Relaxed crystal structures

V2CoB3 (Cmcm), relaxed in r2SCAN:
{"group": "Cmcm", "cell": {"a": 3.009, "b": 23.263, "c": 2.958}, "sites": [["V", "4c", 0, 0.2146, 0.25], ["V", "4c", 0, 0.8851, 0.25], ["Co", "4c", 0, 0.545, 0.25], ["B", "4c", 0, 0.9797, 0.25], ["B", "4c", 0, 0.6418, 0.25], ["B", "4c", 0, 0.3145, 0.25]]}

V2MoC3 (P-6m2), relaxed in r2SCAN:
{"group": "P-6m2", "cell": {"a": 2.954, "c": 7.531}, "sites": [["Mo", "1a", 0, 0, 0], ["V", "2i", "2/3", "1/3", 0.333], ["C", "2h", "1/3", "2/3", 0.1759], ["C", "1b", 0, 0, 0.5]]}

V4CrC4 (I4/m), relaxed in r2SCAN:
{"group": "I4/m", "cell": {"a": 6.596, "c": 4.098}, "sites": [["Cr", "2a", 0, 0, 0], ["V", "8h", 0.3808, 0.1779, 0], ["C", "8h", 0.1027, 0.2984, 0]]}

V4NiB4 (Immm), relaxed in r2SCAN:
{"group": "Immm", "cell": {"a": 3.041, "b": 18.45, "c": 2.951}, "sites": [["Ni", "2a", 0, 0, 0], ["V", "4g", 0, 0.4216, 0], ["V", "4h", 0, 0.295, 0.5], ["B", "4g", 0, 0.1149, 0], ["B", "4h", 0, 0.1685, 0.5]]}

V4PtB4 (Immm), relaxed in r2SCAN:
{"group": "Immm", "cell": {"a": 3.081, "b": 19.2, "c": 2.965}, "sites": [["Pt", "2a", 0, 0, 0], ["V", "4g", 0, 0.4129, 0], ["V", "4h", 0, 0.2939, 0.5], ["B", "4g", 0, 0.121, 0], ["B", "4h", 0, 0.172, 0.5]]}

V4NiB4 (Immm), relaxed in PBEsol:
{"group": "Immm", "cell": {"a": 3.026, "b": 18.378, "c": 2.94}, "sites": [["Ni", "2a", 0, 0, 0], ["V", "4g", 0, 0.4216, 0], ["V", "4h", 0, 0.295, 0.5], ["B", "4g", 0, 0.1148, 0], ["B", "4h", 0, 0.1685, 0.5]]}

V2C (Pnma), relaxed in r2SCAN:
{"group": "Pnma", "cell": {"a": 10.042, "b": 2.852, "c": 4.513}, "sites": [["V", "4c", 0.0465, 0.25, 0.2481], ["V", "4c", 0.2013, 0.25, 0.7294], ["C", "4c", 0.3738, 0.25, 0.4892]]}

V2Be3Zn (P63/mmc), relaxed in r2SCAN:
{"group": "P6_3/mmc", "cell": {"a": 4.496, "c": 7.244}, "sites": [["V", "4f", "1/3", "2/3", 0.0706], ["Zn", "2a", 0, 0, 0], ["Be", "6h", 0.8235, 0.647, 0.25]]}

V2Be3Zn (P63/mmc), relaxed in PBEsol:
{"group": "P6_3/mmc", "cell": {"a": 4.471, "c": 7.165}, "sites": [["V", "4f", "1/3", "2/3", 0.071], ["Zn", "2a", 0, 0, 0], ["Be", "6h", 0.8228, 0.6456, 0.25]]}

V4MoC4 (I4/m), relaxed in r2SCAN:
{"group": "I4/m", "cell": {"a": 6.601, "c": 4.132}, "sites": [["Mo", "2a", 0, 0, 0], ["V", "8h", 0.3874, 0.1842, 0], ["C", "8h", 0.1022, 0.3034, 0]]}

V4NiB4 (C2/m), relaxed in r2SCAN:
{"group": "C2/m", "cell": {"a": 8.069, "b": 3.058, "c": 7.085, "beta": 109.72}, "sites": [["Ni", "2c", 0, 0, 0.5], ["V", "4i", 0.8856, 0, 0.1114], ["V", "4i", 0.2427, 0, 0.3349], ["B", "4i", 0.5964, 0, 0.1114], ["B", "4i", 0.541, 0, 0.332]]}

V3CrCoB4 (Cm), relaxed in r2SCAN:
{"group": "Cm", "cell": {"a": 8.006, "b": 3.018, "c": 7.058, "beta": 109.75}, "sites": [["Co", "2a", 0, 0, 0.5], ["Cr", "2a", 0.8893, 0, 0.1137], ["V", "2a", 0.1169, 0, 0.894], ["V", "2a", 0.245, 0, 0.3373], ["V", "2a", 0.757, 0, 0.6701], ["B", "2a", 0.5987, 0, 0.1142], ["B", "2a", 0.4049, 0, 0.8938], ["B", "2a", 0.5406, 0, 0.3336], ["B", "2a", 0.4598, 0, 0.6702]]}
